Relaxed structures from a DFT study of these cases:
- MoCl5 adsorbed on a full inhibitor layer of hexanethiol (bound by HexSH → C6H13* + S* + ½ H2; 2.6 per nm²) on bare Mo(110)
- the reaction MoCl5 → MoCl4* + Cl* at a full inhibitor layer of hexanethiol (bound by HexSH → C6H13* + S* + ½ H2; 2.6 per nm²) on bare Mo(110)
- MoCl5 adsorbed on a full inhibitor layer of hexanethiol (bound by HexSH → C6H13* + S* + ½ H2; 2.6 per nm²), less one molecule per cell, on bare Mo(110)

They can include metastable forms and reference structures, such as a clean host or a free molecule. Learned potentials proposed many of the starting structures, and made any amorphous part.

A slab (C24Cl5H52Mo89S4, net moment 2 μB), relaxed in r2SCAN+rVV10 with the first 44 atoms held:
174
Lattice="12.9631 0 0 -6.1003 11.8623 0 0 0 27.5" pbc="T T F"
Mo 6.482 0 6
Mo 9.15 0.539 6
Mo 11.819 1.078 6
Mo 1.525 1.618 6
Mo 4.194 2.157 6
Mo 6.863 2.696 6
Mo 9.532 3.235 6
Mo -0.762 3.774 6
Mo 1.906 4.314 6
Mo 4.575 4.853 6
Mo 7.244 5.392 6
Mo -3.05 5.931 6
Mo -0.381 6.47 6
Mo 2.288 7.01 6
Mo 4.957 7.549 6
Mo 7.625 8.088 6
Mo -2.669 8.627 6
Mo 0 9.166 6
Mo 2.669 9.706 6
Mo 5.338 10.245 6
Mo -4.957 10.784 6
Mo -2.288 11.323 6
Mo 0 0 8.223
Mo 2.669 0.539 8.223
Mo 5.338 1.078 8.223
Mo 8.007 1.618 8.223
Mo 10.676 2.157 8.223
Mo 0.381 2.696 8.223
Mo 3.05 3.235 8.223
Mo 5.719 3.774 8.223
Mo 8.388 4.314 8.223
Mo -1.906 4.853 8.223
Mo 0.763 5.392 8.223
Mo 3.431 5.931 8.223
Mo 6.1 6.47 8.223
Mo 8.769 7.01 8.223
Mo -1.525 7.549 8.223
Mo 1.144 8.088 8.223
Mo 3.813 8.627 8.223
Mo 6.482 9.166 8.223
Mo -3.813 9.706 8.223
Mo -1.144 10.245 8.223
Mo 1.525 10.784 8.223
Mo 4.194 11.323 8.223
Mo 6.465 -0.001 10.449
Mo 11.839 1.095 10.424
Mo 6.904 2.681 10.436
Mo -0.719 3.764 10.45
Mo 4.604 4.831 10.442
Mo -3.05 5.933 10.447
Mo 2.262 7.009 10.436
Mo 7.599 8.114 10.412
Mo -0.043 9.19 10.407
Mo -2.31 11.33 10.447
Mo 9.148 0.535 10.478
Mo 1.526 1.624 10.46
Mo 4.202 2.157 10.461
Mo 9.544 3.249 10.479
Mo 1.923 4.308 10.511
Mo 7.251 5.39 10.47
Mo -0.384 6.47 10.46
Mo 4.944 7.532 10.461
Mo -2.659 8.624 10.467
Mo 2.658 9.701 10.498
Mo 5.317 10.225 10.486
Mo -4.965 10.787 10.454
Mo 5.376 1.133 12.548
Mo 1.036 8.055 12.543
Mo 2.742 0.53 12.608
Mo 10.665 2.182 12.619
Mo 5.702 3.772 12.603
Mo -1.789 4.848 12.589
Mo 3.47 5.949 12.639
Mo 6.162 6.5 12.6
Mo 8.726 7.032 12.596
Mo -1.542 7.542 12.635
Mo -3.887 9.682 12.598
Mo 1.522 10.756 12.62
Mo 4.251 11.403 12.609
Mo -6.064 11.824 12.592
Mo 8.01 1.642 12.678
Mo 0.389 2.661 12.696
Mo 3.012 3.207 12.659
Mo 8.458 4.306 12.671
Mo 3.74 8.613 12.719
Mo 6.454 9.155 12.682
Mo -1.156 10.23 12.683
Mo 0.825 5.392 12.752
S -2.969 5.989 14.32
C -1.682 11.835 14.298
C 8.97 2.677 14.424
S 5.058 5.246 14.365
S 2.119 7.009 14.369
C 7.486 10.215 14.387
S 3.119 10.297 14.382
H -0.188 2.019 14.52
C 1.37 3.648 14.475
H 5.821 8.693 14.492
H 5.006 0.884 14.609
H 7.702 0.861 14.631
H -1.169 9.665 14.601
H -5.601 11.302 14.649
H 3.38 0.234 14.653
H 10.048 2.492 14.7
H -4.429 9.961 14.703
H 2.411 3.448 14.831
H 8.783 3.713 14.781
H 1.188 4.694 14.805
C -1.154 10.685 15.143
C 8.072 1.76 15.234
C 0.396 2.751 15.214
C 6.481 9.4 15.163
H -0.1 10.861 15.373
H 7.162 2.296 15.512
H 5.707 10.07 15.544
H -0.414 3.352 15.637
H -0.889 7.943 15.626
H 1.763 1.198 15.777
H 7.512 7.613 15.79
H 9.657 0.654 16.208
C 6.951 8.436 16.247
H -2.939 10.115 16.223
H 12.297 0.515 16.335
C 1.027 1.852 16.262
H 4.991 7.547 16.32
Cl 4.581 2.362 16.424
C -1.903 10.4 16.447
C 8.743 1.194 16.485
H -2.35 7.632 16.547
C -1.298 7.923 16.648
H 1.63 11.19 16.846
H 1.605 2.486 16.94
H 7.638 8.962 16.921
C 0.013 1.024 17.036
H -0.609 5.888 16.956
C 5.748 7.911 17.03
H -1.938 11.341 17.007
H 9.052 2.063 17.079
Cl 7.073 4.423 17.199
C 7.831 0.31 17.326
C -1.223 9.311 17.272
H -4.898 11.124 17.314
H 6.827 0.753 17.364
C -0.537 6.867 17.438
H -0.175 9.588 17.427
H 0.523 7.122 17.515
H 5.016 9.912 17.455
H -0.618 1.692 17.635
Cl 3.135 4.995 17.635
H 6.048 7.045 17.621
H 3.037 8.435 17.668
C -5.421 11.854 17.944
C 5.121 8.944 17.963
Mo 5.08 3.958 18.22
H -1.678 9.283 18.267
H 2.524 1.048 18.433
H -0.932 6.769 18.451
C 3.761 8.509 18.486
H 6.77 11.297 18.479
C 8.348 0.128 18.748
H 3.26 11.569 18.716
H 5.804 9.114 18.803
C 1.667 0.595 18.935
H 3.821 7.532 18.966
H 8.438 1.115 19.215
H 3.375 9.22 19.217
H 1.269 10.102 19.181
H 1.191 1.37 19.542
C 1.34 11.111 19.595
H 0.332 11.528 19.637
H -4.048 11.696 19.615
Cl 5.032 2.226 19.667
Cl 5.522 5.49 19.926
H 1.708 11.023 20.618

A slab (C24Cl5H52Mo89S4, net moment 2 μB), relaxed in r2SCAN+rVV10 with the first 44 atoms held:
174
Lattice="12.9631 0 0 -6.1003 11.8623 0 0 0 27.5" pbc="T T F"
Mo 6.482 0 6
Mo 9.15 0.539 6
Mo 11.819 1.078 6
Mo 1.525 1.618 6
Mo 4.194 2.157 6
Mo 6.863 2.696 6
Mo 9.532 3.235 6
Mo -0.762 3.774 6
Mo 1.906 4.314 6
Mo 4.575 4.853 6
Mo 7.244 5.392 6
Mo -3.05 5.931 6
Mo -0.381 6.47 6
Mo 2.288 7.01 6
Mo 4.957 7.549 6
Mo 7.625 8.088 6
Mo -2.669 8.627 6
Mo 0 9.166 6
Mo 2.669 9.706 6
Mo 5.338 10.245 6
Mo -4.957 10.784 6
Mo -2.288 11.323 6
Mo 0 0 8.223
Mo 2.669 0.539 8.223
Mo 5.338 1.078 8.223
Mo 8.007 1.618 8.223
Mo 10.676 2.157 8.223
Mo 0.381 2.696 8.223
Mo 3.05 3.235 8.223
Mo 5.719 3.774 8.223
Mo 8.388 4.314 8.223
Mo -1.906 4.853 8.223
Mo 0.763 5.392 8.223
Mo 3.431 5.931 8.223
Mo 6.1 6.47 8.223
Mo 8.769 7.01 8.223
Mo -1.525 7.549 8.223
Mo 1.144 8.088 8.223
Mo 3.813 8.627 8.223
Mo 6.482 9.166 8.223
Mo -3.813 9.706 8.223
Mo -1.144 10.245 8.223
Mo 1.525 10.784 8.223
Mo 4.194 11.323 8.223
Mo 6.465 -0.001 10.449
Mo 11.838 1.095 10.423
Mo 6.904 2.68 10.437
Mo 4.606 4.83 10.44
Mo -3.05 5.934 10.448
Mo 2.262 7.01 10.434
Mo 7.598 8.111 10.415
Mo -0.043 9.191 10.408
Mo -2.309 11.33 10.447
Mo 9.148 0.535 10.478
Mo 1.525 1.625 10.459
Mo 4.203 2.155 10.458
Mo 9.544 3.249 10.48
Mo -0.719 3.764 10.45
Mo 1.923 4.309 10.512
Mo 7.251 5.392 10.471
Mo -0.385 6.47 10.458
Mo 4.943 7.533 10.463
Mo -2.661 8.624 10.468
Mo 2.658 9.702 10.498
Mo 5.317 10.225 10.484
Mo -4.965 10.787 10.454
Mo 1.035 8.054 12.541
Mo 2.741 0.529 12.606
Mo 5.375 1.13 12.55
Mo 10.665 2.183 12.62
Mo 5.705 3.767 12.601
Mo -1.789 4.852 12.592
Mo 3.474 5.946 12.636
Mo 6.158 6.496 12.605
Mo 8.727 7.029 12.601
Mo -1.542 7.545 12.633
Mo -3.888 9.683 12.596
Mo 1.52 10.756 12.623
Mo 4.252 11.403 12.607
Mo -6.064 11.826 12.592
Mo 8.01 1.642 12.68
Mo 0.386 2.66 12.696
Mo 3.012 3.208 12.657
Mo 8.455 4.304 12.668
Mo 3.737 8.609 12.72
Mo 6.453 9.154 12.68
Mo -1.154 10.23 12.687
Mo 0.828 5.394 12.751
S -2.94 6.019 14.328
C -1.69 11.83 14.297
C 8.971 2.682 14.424
S 5.052 5.232 14.365
S 2.141 7.024 14.367
C 7.48 10.219 14.385
S 3.123 10.301 14.382
H -0.193 2.03 14.521
C 1.378 3.647 14.471
H 5.817 8.692 14.483
H 3.372 0.237 14.646
H 5.002 0.877 14.61
H 7.705 0.864 14.637
H -1.164 9.661 14.605
H -5.607 11.306 14.646
H 10.05 2.497 14.698
H -4.435 9.966 14.701
H 2.419 3.441 14.825
H 8.786 3.719 14.781
H 1.203 4.696 14.799
C 8.076 1.764 15.239
C 0.4 2.757 15.213
C 6.473 9.403 15.156
C -1.177 10.68 15.152
H -0.13 10.863 15.413
H 7.166 2.3 15.518
H 5.695 10.073 15.528
H -0.404 3.364 15.641
H 1.759 1.195 15.772
H 7.511 7.625 15.797
H -0.455 8.1 15.781
H 9.662 0.656 16.207
C 6.932 8.442 16.245
H -2.964 10.006 16.159
H 12.294 0.513 16.314
C 1.024 1.85 16.259
H 4.977 7.539 16.27
Cl 4.578 2.343 16.435
H -2.023 7.607 16.396
C -1.97 10.383 16.427
C 8.753 1.202 16.488
C -1.049 8.009 16.701
H 1.602 2.477 16.942
H 7.598 8.973 16.934
H 1.631 11.206 16.875
C 0.003 1.02 17.023
C 5.716 7.904 16.998
H -2.108 11.334 16.952
H 9.072 2.073 17.074
H -0.201 6.059 17.138
Cl 7.054 4.417 17.214
C 7.844 0.33 17.344
C -1.255 9.382 17.33
H -4.904 11.125 17.314
H 6.844 0.78 17.389
H 4.97 9.902 17.417
H 2.993 8.411 17.549
H -0.634 1.689 17.615
Cl 3.102 4.974 17.616
C -0.348 7.025 17.627
H 6.008 7.038 17.593
H -0.286 9.802 17.623
H 0.637 7.394 17.923
C 5.061 8.93 17.92
C -5.442 11.851 17.937
Mo 5.051 3.958 18.221
H -1.829 9.273 18.256
C 3.684 8.49 18.395
H 2.49 1.051 18.46
H -0.93 6.855 18.536
H 6.742 11.289 18.458
H 3.283 11.585 18.722
C 8.378 0.161 18.762
H 5.716 9.093 18.783
C 1.627 0.594 18.946
H 3.733 7.515 18.879
H 3.268 9.201 19.11
H 8.492 1.154 19.211
H 1.27 10.16 19.241
H 1.137 1.365 19.547
C 1.37 11.173 19.638
H -4.097 11.694 19.631
Cl 4.989 2.244 19.685
H 0.37 11.61 19.694
Cl 5.473 5.514 19.909
H 1.758 11.092 20.655

A slab (C24H52Mo88S4), relaxed in r2SCAN+rVV10 with the first 44 atoms held:
168
Lattice="12.9631 0 0 -6.1003 11.8623 0 0 0 27.5" pbc="T T F"
Mo 6.482 0 6
Mo 9.15 0.539 6
Mo 11.819 1.078 6
Mo 1.525 1.618 6
Mo 4.194 2.157 6
Mo 6.863 2.696 6
Mo 9.532 3.235 6
Mo -0.762 3.774 6
Mo 1.906 4.314 6
Mo 4.575 4.853 6
Mo 7.244 5.392 6
Mo -3.05 5.931 6
Mo -0.381 6.47 6
Mo 2.288 7.01 6
Mo 4.957 7.549 6
Mo 7.625 8.088 6
Mo -2.669 8.627 6
Mo 0 9.166 6
Mo 2.669 9.706 6
Mo 5.338 10.245 6
Mo -4.957 10.784 6
Mo -2.288 11.323 6
Mo 0 0 8.223
Mo 2.669 0.539 8.223
Mo 5.338 1.078 8.223
Mo 8.007 1.618 8.223
Mo 10.676 2.157 8.223
Mo 0.381 2.696 8.223
Mo 3.05 3.235 8.223
Mo 5.719 3.774 8.223
Mo 8.388 4.314 8.223
Mo -1.906 4.853 8.223
Mo 0.763 5.392 8.223
Mo 3.431 5.931 8.223
Mo 6.1 6.47 8.223
Mo 8.769 7.01 8.223
Mo -1.525 7.549 8.223
Mo 1.144 8.088 8.223
Mo 3.813 8.627 8.223
Mo 6.482 9.166 8.223
Mo -3.813 9.706 8.223
Mo -1.144 10.245 8.223
Mo 1.525 10.784 8.223
Mo 4.194 11.323 8.223
Mo 11.84 1.092 10.417
Mo 6.904 2.664 10.43
Mo 4.603 4.826 10.428
Mo 2.264 7.018 10.423
Mo 7.592 8.093 10.436
Mo -0.034 9.202 10.402
Mo -2.305 11.33 10.445
Mo 6.468 0.004 10.457
Mo 9.15 0.532 10.48
Mo 1.52 1.631 10.457
Mo 4.2 2.152 10.462
Mo 9.551 3.247 10.46
Mo -0.726 3.766 10.455
Mo 1.918 4.317 10.508
Mo 7.244 5.396 10.463
Mo -3.049 5.935 10.46
Mo -0.385 6.471 10.458
Mo 4.947 7.527 10.471
Mo -2.67 8.624 10.465
Mo 2.664 9.706 10.497
Mo 5.319 10.219 10.49
Mo -4.966 10.783 10.453
Mo 1.05 8.071 12.537
Mo 2.731 0.538 12.59
Mo 5.378 1.115 12.585
Mo 10.667 2.199 12.603
Mo 5.702 3.739 12.589
Mo 8.411 4.265 12.604
Mo -1.825 4.882 12.619
Mo 3.47 5.948 12.625
Mo 6.158 6.458 12.629
Mo 8.748 6.967 12.64
Mo -1.518 7.592 12.608
Mo -3.904 9.688 12.573
Mo 1.517 10.773 12.649
Mo 4.259 11.401 12.612
Mo -6.074 11.829 12.589
Mo 8.023 1.642 12.68
Mo 0.385 2.67 12.691
Mo 3.012 3.223 12.652
Mo 0.822 5.403 12.733
Mo 3.742 8.617 12.72
Mo 6.471 9.133 12.693
Mo -1.157 10.272 12.698
C 9.027 2.758 14.393
S 4.971 5.126 14.378
S -2.668 6.301 14.391
S 2.143 7.011 14.361
C 7.484 10.241 14.387
S 3.147 10.302 14.4
C -1.792 11.854 14.353
C 1.352 3.667 14.48
H -1.388 9.611 14.54
H 3.265 0.371 14.589
H -0.142 2.008 14.602
H 10.144 2.677 14.586
H 5.998 8.57 14.589
H -5.672 11.318 14.646
H 8.825 3.817 14.695
H -4.407 10.072 14.672
H 4.969 0.803 14.755
H 2.409 3.478 14.792
H 1.174 4.714 14.806
H 7.853 0.963 14.91
C 6.593 9.344 15.221
C -1.569 10.583 15.161
C 0.42 2.759 15.264
C 8.332 1.843 15.409
H -0.393 3.35 15.698
H 5.78 9.931 15.657
H -2.501 10.29 15.654
H 0.416 11.159 15.691
H 1.888 1.308 15.83
H 8.205 8.052 15.795
H 0.459 8.737 15.75
H 10.144 0.825 15.886
H 7.505 2.383 15.88
H 6.298 6.62 16.127
C -0.423 10.638 16.164
C 1.116 1.915 16.322
C 7.321 8.501 16.263
H 12.505 0.455 16.376
C 9.326 1.306 16.437
H -1.881 8.267 16.524
H 4.51 8.283 16.557
C 0.036 9.258 16.617
H -0.141 6.503 16.701
C 6.457 7.404 16.876
H 2.186 11.35 16.893
H 9.765 2.163 16.966
H 1.642 2.591 17.003
H 7.68 9.181 17.044
H -0.743 11.248 17.019
C 0.164 1.009 17.09
C -1.053 8.387 17.232
H 4.142 5.942 17.334
H 0.859 9.37 17.331
C 8.757 0.312 17.437
C 5.1 7.878 17.387
H -4.547 11.267 17.403
C -0.528 7.003 17.594
H -0.531 1.623 17.676
H 7.013 6.934 17.696
H 4.511 11.145 17.722
C 0.879 0.024 18.009
H 7.97 0.785 18.039
H -1.313 6.372 18.017
C 4.308 6.756 18.044
H 5.242 8.704 18.096
H -1.469 8.881 18.12
H 0.287 7.067 18.319
C 3.733 11.596 18.349
H 3.33 7.104 18.386
H 7.004 11.202 18.441
H 2.486 1.301 18.738
H 2.765 9.707 18.768
H 10.318 0.545 18.905
H 4.841 6.347 18.907
C 1.671 0.689 19.128
C 3.191 10.552 19.314
H 1.027 1.338 19.728
H -3.99 11.808 19.795
H 2.404 10.971 19.946
H 3.972 10.162 19.969

A slab (C24H52Mo88S4), relaxed in r2SCAN+rVV10 with the first 44 atoms held:
168
Lattice="12.9631 0 0 -6.1003 11.8623 0 0 0 27.5" pbc="T T F"
Mo 6.482 0 6
Mo 9.15 0.539 6
Mo 11.819 1.078 6
Mo 1.525 1.618 6
Mo 4.194 2.157 6
Mo 6.863 2.696 6
Mo 9.532 3.235 6
Mo -0.762 3.774 6
Mo 1.906 4.314 6
Mo 4.575 4.853 6
Mo 7.244 5.392 6
Mo -3.05 5.931 6
Mo -0.381 6.47 6
Mo 2.288 7.01 6
Mo 4.957 7.549 6
Mo 7.625 8.088 6
Mo -2.669 8.627 6
Mo 0 9.166 6
Mo 2.669 9.706 6
Mo 5.338 10.245 6
Mo -4.957 10.784 6
Mo -2.288 11.323 6
Mo 0 0 8.223
Mo 2.669 0.539 8.223
Mo 5.338 1.078 8.223
Mo 8.007 1.618 8.223
Mo 10.676 2.157 8.223
Mo 0.381 2.696 8.223
Mo 3.05 3.235 8.223
Mo 5.719 3.774 8.223
Mo 8.388 4.314 8.223
Mo -1.906 4.853 8.223
Mo 0.763 5.392 8.223
Mo 3.431 5.931 8.223
Mo 6.1 6.47 8.223
Mo 8.769 7.01 8.223
Mo -1.525 7.549 8.223
Mo 1.144 8.088 8.223
Mo 3.813 8.627 8.223
Mo 6.482 9.166 8.223
Mo -3.813 9.706 8.223
Mo -1.144 10.245 8.223
Mo 1.525 10.784 8.223
Mo 4.194 11.323 8.223
Mo 11.843 1.091 10.415
Mo 6.918 2.664 10.419
Mo -0.723 3.767 10.45
Mo 4.601 4.819 10.415
Mo 2.266 7.026 10.424
Mo 7.586 8.09 10.445
Mo -0.04 9.2 10.401
Mo -2.31 11.333 10.446
Mo 6.466 0.006 10.459
Mo 9.153 0.531 10.477
Mo 1.523 1.633 10.464
Mo 4.192 2.157 10.47
Mo 9.553 3.247 10.455
Mo 1.92 4.318 10.521
Mo 7.241 5.404 10.467
Mo -3.047 5.935 10.457
Mo -0.383 6.471 10.455
Mo 4.948 7.529 10.474
Mo -2.673 8.625 10.469
Mo 2.661 9.709 10.5
Mo 5.318 10.22 10.491
Mo -4.967 10.785 10.457
Mo 1.037 8.073 12.537
Mo 2.731 0.557 12.603
Mo 5.378 1.099 12.569
Mo 10.67 2.184 12.585
Mo 5.746 3.74 12.553
Mo 8.414 4.268 12.614
Mo -1.833 4.887 12.601
Mo 3.457 5.971 12.602
Mo 6.124 6.439 12.634
Mo 8.733 6.964 12.643
Mo -1.525 7.589 12.612
Mo -3.901 9.687 12.568
Mo 1.524 10.774 12.649
Mo 4.26 11.409 12.61
Mo -6.063 11.827 12.594
Mo 8.018 1.653 12.693
Mo 0.377 2.688 12.683
Mo 3.061 3.259 12.712
Mo 0.805 5.409 12.728
Mo 3.729 8.623 12.746
Mo 6.457 9.128 12.693
Mo -1.16 10.274 12.698
C 9.098 2.699 14.397
S 4.609 4.738 14.358
S -2.683 6.284 14.39
S 2.205 7.08 14.357
C 7.484 10.207 14.394
S 3.136 10.357 14.415
C -1.793 11.826 14.351
H -0.293 2.069 14.493
C 1.249 3.695 14.509
H 5.894 8.62 14.54
H -1.34 9.594 14.534
H 3.271 0.352 14.607
H 4.979 0.774 14.727
H 7.374 1.337 14.718
H 10.169 2.47 14.659
H 8.995 3.778 14.669
H -4.412 10.004 14.678
H -5.651 11.285 14.658
H 1.089 4.747 14.828
H 2.277 3.462 14.861
C 0.244 2.806 15.208
C 6.562 9.32 15.199
C -1.55 10.559 15.158
C 8.167 1.91 15.308
H -0.589 3.408 15.583
H -2.482 10.245 15.635
H 7.025 3.68 15.661
H 8.087 7.889 15.683
H 0.468 8.719 15.749
H 5.787 9.926 15.675
H 0.428 11.157 15.742
H 8.705 1.114 15.831
H 6.027 6.604 15.843
H 1.608 1.292 15.868
H 12.129 0.518 16.07
C 7.226 8.356 16.176
C -0.418 10.617 16.181
H 5.551 1.811 16.316
C 0.798 1.899 16.297
C 7.421 2.846 16.255
H -1.877 8.254 16.52
H 4.412 8.358 16.511
C 0.046 9.233 16.621
H -0.155 6.473 16.666
C 6.273 7.275 16.677
C -0.272 0.988 16.89
H 8.156 3.279 16.946
C 6.277 2.221 17.029
H 7.613 8.94 17.019
H -0.767 11.202 17.04
H 1.252 2.526 17.071
H 3.811 6.006 17.072
C -1.046 8.358 17.227
H -5.08 11.177 17.23
H 5.32 4.113 17.307
C 4.977 7.816 17.278
H 0.871 9.341 17.334
H 11.963 1.594 17.443
H 6.792 6.656 17.418
H 6.631 1.375 17.63
C -0.532 6.966 17.567
H 3.597 2.352 17.712
C -5.809 11.765 17.802
C 5.557 3.232 17.912
C 4.088 6.721 17.851
H -1.321 6.34 17.987
H 5.219 8.549 18.059
H -1.457 8.843 18.123
H 6.351 11.073 18.074
H 0.289 7.01 18.288
H 3.165 7.135 18.261
C 4.276 2.669 18.509
H 4.599 6.172 18.646
H 6.229 3.574 18.707
H 1.803 1.084 18.833
C 0.952 0.441 19.064
H 4.478 1.797 19.137
H 3.751 3.407 19.119
H 0.244 1.026 19.656
H -4.78 11.489 19.693

A slab (C24Cl5H52Mo89S4, net moment 1.6 μB), relaxed in r2SCAN+rVV10 with the first 44 atoms held:
174
Lattice="12.9631 0 0 -6.1003 11.8623 0 0 0 27.5" pbc="T T F"
Mo 6.482 0 6
Mo 9.15 0.539 6
Mo 11.819 1.078 6
Mo 1.525 1.618 6
Mo 4.194 2.157 6
Mo 6.863 2.696 6
Mo 9.532 3.235 6
Mo -0.762 3.774 6
Mo 1.906 4.314 6
Mo 4.575 4.853 6
Mo 7.244 5.392 6
Mo -3.05 5.931 6
Mo -0.381 6.47 6
Mo 2.288 7.01 6
Mo 4.957 7.549 6
Mo 7.625 8.088 6
Mo -2.669 8.627 6
Mo 0 9.166 6
Mo 2.669 9.706 6
Mo 5.338 10.245 6
Mo -4.957 10.784 6
Mo -2.288 11.323 6
Mo 0 0 8.223
Mo 2.669 0.539 8.223
Mo 5.338 1.078 8.223
Mo 8.007 1.618 8.223
Mo 10.676 2.157 8.223
Mo 0.381 2.696 8.223
Mo 3.05 3.235 8.223
Mo 5.719 3.774 8.223
Mo 8.388 4.314 8.223
Mo -1.906 4.853 8.223
Mo 0.763 5.392 8.223
Mo 3.431 5.931 8.223
Mo 6.1 6.47 8.223
Mo 8.769 7.01 8.223
Mo -1.525 7.549 8.223
Mo 1.144 8.088 8.223
Mo 3.813 8.627 8.223
Mo 6.482 9.166 8.223
Mo -3.813 9.706 8.223
Mo -1.144 10.245 8.223
Mo 1.525 10.784 8.223
Mo 4.194 11.323 8.223
Mo 6.458 0.023 10.448
Mo 11.799 1.041 10.449
Mo 1.503 1.622 10.435
Mo 6.882 2.687 10.406
Mo 4.554 4.871 10.401
Mo 4.968 7.524 10.408
Mo -2.637 8.638 10.423
Mo 0.02 9.228 10.381
Mo -4.96 10.77 10.445
Mo -2.302 11.337 10.434
Mo 9.171 0.523 10.503
Mo 4.18 2.161 10.459
Mo 9.534 3.228 10.528
Mo -0.777 3.743 10.478
Mo 1.909 4.321 10.511
Mo 7.25 5.399 10.497
Mo 9.911 5.908 10.527
Mo -0.353 6.474 10.456
Mo 2.256 7.035 10.468
Mo 7.616 8.062 10.459
Mo 2.68 9.721 10.456
Mo 5.345 10.218 10.452
Mo 5.636 3.752 12.53
Mo -1.378 7.686 12.492
Mo 3.917 8.635 12.547
Mo 2.711 0.538 12.594
Mo 5.314 1.098 12.643
Mo 0.381 2.599 12.611
Mo 6.491 9.115 12.639
Mo -3.868 9.657 12.559
Mo 1.403 10.847 12.639
Mo -6.035 11.792 12.573
Mo 7.904 1.68 12.668
Mo 10.745 2.053 12.742
Mo 2.965 3.232 12.683
Mo -1.81 4.881 12.706
Mo 0.728 5.301 12.741
Mo 3.442 6.007 12.67
Mo 6.082 6.414 12.699
Mo 8.901 7.063 12.681
Mo 1.199 8.171 12.682
Mo -1.183 10.303 12.692
Mo 4.156 11.344 12.748
Mo 8.277 4.192 12.782
S 2.765 9.745 14.299
S 4.805 4.978 14.422
S -2.257 6.68 14.352
S 1.807 6.66 14.398
C 7.477 10.164 14.382
C -1.982 11.661 14.396
C 1.266 3.479 14.469
Cl 10.077 3.691 14.514
Cl 7.714 6.05 14.509
H -1.358 9.46 14.463
H 3.056 0.146 14.609
H 6.295 8.296 14.558
H 11.254 1.488 14.728
H 2.365 3.419 14.713
H -4.429 9.965 14.678
H -5.665 11.221 14.696
C 10.546 0.625 14.752
Mo 6.273 2.881 14.816
H 1.039 4.522 14.779
H 4.71 0.585 14.89
Cl 7.311 0.671 14.864
H 9.579 1.056 15.005
H 0.27 1.621 15.108
C -1.768 10.333 15.121
C 6.571 9.223 15.162
H 5.615 9.701 15.33
H -2.733 9.906 15.403
C 0.563 2.596 15.53
H -0.361 3.088 15.847
H 5.952 11.594 16.047
H -0.227 8.271 16.14
H 0.126 10.735 16.063
H 4.379 10.808 16.121
C 4.876 11.779 16.053
H 4.358 8.103 16.218
H 2.378 1.818 16.318
H 8.133 8.29 16.328
C -0.843 10.325 16.34
C 7.127 8.694 16.485
Cl 4.786 2.247 16.565
Cl 7.724 3.618 16.568
H 6.352 6.681 16.631
C 1.499 2.34 16.704
H -2.66 8.205 16.761
C -0.634 8.929 16.92
H 8.498 0.938 17.041
H 1.87 3.303 17.071
H 7.238 9.565 17.146
H -1.268 11.003 17.089
H 10.841 1.756 17.205
C 6.246 7.636 17.154
C 4.761 7.976 17.23
C 10.619 0.689 17.332
H -1.219 6.238 17.281
H 0.477 0.605 17.435
H 4.085 5.927 17.418
C -1.877 8.284 17.522
H 4.621 8.937 17.742
H 0.142 8.994 17.69
C 9.176 0.516 17.783
C 0.913 1.523 17.844
H 2.843 11.306 17.848
C 3.962 6.885 17.932
H 2.896 7.121 17.949
H 11.275 0.335 18.135
C -1.595 6.893 18.072
H 6.631 7.46 18.165
H 0.091 2.071 18.318
H -2.275 8.932 18.313
H 2.758 0.576 18.414
H -2.494 6.432 18.483
H 6.763 1.493 18.758
C 1.954 1.145 18.898
H -0.84 6.928 18.862
H 9.125 2.249 19.043
H 3.133 2.975 18.955
H 4.297 6.749 18.964
C 8.874 1.185 19.118
C 7.411 1.035 19.51
H 1.489 0.471 19.624
C 2.555 2.34 19.628
H 1.034 11.842 19.592
H 9.522 0.764 19.896
H 1.771 2.952 20.083
H 3.228 2.015 20.422
H 7.199 1.51 20.469
